Relaxed structures: R-3m RbPrSe2(0001) on P63/mmc MoSe2(0001)

4 cells of RbPrSe2(0001) on 7 of MoSe2(0001), with [2-1-10] along [5-4-10]; the film is strained by +0.0% and +0.0% in the plane and +0.0% along its normal. The learned potential PET-MAD placed the film on the substrate, for up to three pairs of terminations. DFT then relaxed up to 6 Å on each side of the interface, with the rest of the substrate held and the rest of the film rigid, and the same atoms of each slab alone.

The interface (28 Mo, 12 Pr, 12 Rb and 80 Se atoms), relaxed in r2SCAN+rVV10:
132
Lattice="-1.655 8.5995 0 -6.6199 -5.733 0 0 0 64" pbc="T T F"
Se -6.615 -1.911 7.373
Se -3.305 -1.911 7.373
Se -4.96 0.955 7.373
Se -1.65 0.955 7.373
Se -6.615 3.822 7.373
Se -3.305 3.822 7.373
Se -1.65 6.688 7.373
Mo -6.617 -3.823 9.028
Mo -4.962 -0.956 9.028
Mo -1.652 -0.956 9.028
Mo -6.617 1.91 9.028
Mo -3.307 1.91 9.028
Mo -4.962 4.777 9.028
Mo -1.652 4.777 9.028
Se -6.617 -1.912 10.677
Se -3.307 -1.912 10.677
Se -4.962 0.954 10.677
Se -1.653 0.954 10.677
Se -6.617 3.821 10.677
Se -3.308 3.821 10.677
Se -1.653 6.687 10.677
Se -6.62 -3.822 13.962
Se -4.965 -0.955 13.962
Se -1.655 -0.956 13.962
Se -6.62 1.911 13.962
Se -3.31 1.911 13.962
Se -4.965 4.777 13.962
Se -1.655 4.777 13.962
Mo -6.62 -1.911 15.621
Mo -3.31 -1.911 15.621
Mo -4.965 0.956 15.621
Mo -1.655 0.955 15.621
Mo -6.62 3.822 15.621
Mo -3.31 3.822 15.621
Mo -1.655 6.689 15.621
Se -6.62 -3.822 17.28
Se -4.965 -0.955 17.28
Se -1.655 -0.956 17.28
Se -6.62 1.911 17.28
Se -3.31 1.911 17.28
Se -4.965 4.777 17.28
Se -1.655 4.777 17.28
Se -6.62 -1.911 20.525
Se -3.31 -1.911 20.525
Se -4.965 0.956 20.525
Se -1.655 0.955 20.525
Se -6.62 3.822 20.525
Se -3.31 3.822 20.525
Se -1.655 6.689 20.525
Mo -6.62 -3.822 22.184
Mo -4.965 -0.955 22.184
Mo -1.655 -0.956 22.184
Mo -6.62 1.911 22.184
Mo -3.31 1.911 22.184
Mo -4.965 4.777 22.184
Mo -1.655 4.777 22.184
Se -6.62 -1.911 23.843
Se -3.31 -1.911 23.843
Se -4.965 0.956 23.843
Se -1.655 0.955 23.843
Se -6.62 3.822 23.843
Se -3.31 3.822 23.843
Se -1.655 6.689 23.843
Se -6.628 -3.836 27.079
Se -4.969 -0.963 27.079
Se -1.665 -0.968 27.076
Se -6.628 1.904 27.078
Se -3.323 1.901 27.08
Se -4.971 4.767 27.085
Se -1.662 4.771 27.081
Mo -6.622 -1.92 28.731
Mo -3.315 -1.918 28.74
Mo -4.979 0.946 28.741
Mo -1.671 0.937 28.733
Mo -6.627 3.807 28.739
Mo -3.313 3.808 28.74
Mo -1.664 6.687 28.737
Se -6.643 -3.836 30.373
Se -4.972 -0.965 30.395
Se -1.663 -0.965 30.399
Se -6.63 1.902 30.399
Se -3.321 1.892 30.39
Se -4.968 4.768 30.393
Se -1.647 4.777 30.382
Rb -5.245 -3.335 33.484
Rb -2.854 3.766 33.477
Se -6.951 -1.454 35.526
Se -3.632 1.418 35.569
Se -7.754 2.87 35.562
Se -4.451 5.71 35.557
Pr -4.452 -0.951 37.131
Pr -1.96 6.222 37.123
Pr -1.151 1.88 37.167
Pr -5.287 3.312 37.182
Se -5.28 -3.342 38.795
Se -1.977 -0.505 38.783
Se -6.114 0.925 38.789
Se -2.788 3.828 38.793
Rb -6.936 -1.446 41.114
Rb -3.626 1.421 41.114
Rb -7.763 2.854 41.114
Rb -4.453 5.72 41.114
Se -4.453 -0.968 43.453
Se -1.143 1.898 43.453
Se -5.281 3.332 43.453
Se -1.971 6.198 43.453
Pr -5.281 -3.357 45.076
Pr -1.971 -0.49 45.076
Pr -6.108 0.943 45.076
Pr -2.798 3.809 45.076
Se -6.936 -1.446 46.699
Se -3.626 1.421 46.699
Se -7.763 2.854 46.699
Se -4.453 5.72 46.699
Rb -4.453 -0.968 49.038
Rb -1.143 1.898 49.038
Rb -5.281 3.332 49.038
Rb -1.971 6.198 49.038
Se -5.281 -3.357 51.377
Se -1.971 -0.49 51.377
Se -6.108 0.943 51.377
Se -2.798 3.809 51.377
Pr -6.927 -1.425 53.004
Pr -3.632 1.399 53.033
Pr -7.769 2.832 53.033
Pr -4.445 5.741 53.004
Se -4.45 -0.964 54.635
Se -1.968 6.203 54.635
Se -1.14 1.904 54.666
Se -5.278 3.337 54.666
Rb -5.269 -3.337 56.689
Rb -2.787 3.829 56.689

The strained slab of R-3m RbPrSe2(0001) alone (12 Pr, 12 Rb and 24 Se atoms), relaxed in r2SCAN+rVV10:
48
Lattice="-1.655 8.5995 0 -6.6199 -5.733 0 0 0 38.4" pbc="T T F"
Rb -5.291 -3.394 7.651
Rb -2.809 3.771 7.651
Se -6.94 -1.463 9.63
Se -4.457 5.703 9.63
Se -3.625 1.417 9.668
Se -7.762 2.851 9.668
Pr -4.445 -0.952 11.247
Pr -1.963 6.214 11.247
Pr -1.151 1.869 11.297
Pr -5.289 3.302 11.297
Se -5.274 -3.342 12.894
Se -1.978 -0.518 12.889
Se -6.116 0.916 12.889
Se -2.791 3.824 12.894
Rb -6.937 -1.453 15.23
Rb -3.627 1.413 15.23
Rb -7.764 2.846 15.23
Rb -4.454 5.713 15.23
Se -4.454 -0.976 17.569
Se -1.144 1.891 17.569
Se -5.282 3.324 17.569
Se -1.972 6.191 17.569
Pr -5.282 -3.364 19.192
Pr -1.972 -0.498 19.192
Pr -6.109 0.935 19.192
Pr -2.799 3.802 19.192
Se -6.937 -1.453 20.815
Se -3.627 1.413 20.815
Se -7.764 2.846 20.815
Se -4.454 5.713 20.815
Rb -4.454 -0.976 23.154
Rb -1.144 1.891 23.154
Rb -5.282 3.324 23.154
Rb -1.972 6.191 23.154
Se -5.282 -3.364 25.493
Se -1.972 -0.498 25.493
Se -6.109 0.935 25.493
Se -2.799 3.802 25.493
Pr -6.928 -1.433 27.119
Pr -3.633 1.392 27.149
Pr -7.77 2.825 27.149
Pr -4.446 5.734 27.119
Se -4.451 -0.971 28.75
Se -1.141 1.897 28.782
Se -5.279 3.33 28.782
Se -1.969 6.195 28.75
Rb -5.271 -3.345 30.805
Rb -2.788 3.821 30.805
